Relaxed crystal structures

La3Cu2Si3 (Cmcm), relaxed in r2SCAN:
{"group": "Cmcm", "cell": {"a": 4.22, "b": 11.069, "c": 15.458}, "sites": [["La", "4c", 0, 0.0613, 0.25], ["La", "8f", 0, 0.3534, 0.0952], ["Cu", "8f", 0, 0.3581, 0.6156], ["Si", "4c", 0, 0.7719, 0.25], ["Si", "8f", 0, 0.0766, 0.0539]]}

La3GaSi3 (Imm2), relaxed in r2SCAN:
{"group": "Imm2", "cell": {"a": 4.059, "b": 4.54, "c": 18.639}, "sites": [["La", "2a", 0, 0, 0], ["La", "2a", 0, 0, 0.3698], ["La", "2b", 0, 0.5, 0.6822], ["Ga", "2b", 0, 0.5, 0.2491], ["Si", "2a", 0, 0, 0.5466], ["Si", "2a", 0, 0, 0.8231], ["Si", "2b", 0, 0.5, 0.1185]]}

La2Ni2Si2C (C2/m), relaxed in r2SCAN:
{"group": "C2/m", "cell": {"a": 11.567, "b": 4.034, "c": 7.018, "beta": 128.66}, "sites": [["La", "4i", 0.4467, 0, 0.6955], ["Ni", "4i", 0.1872, 0, 0.1124], ["Si", "4i", 0.198, 0, 0.791], ["C", "2a", 0, 0, 0]]}
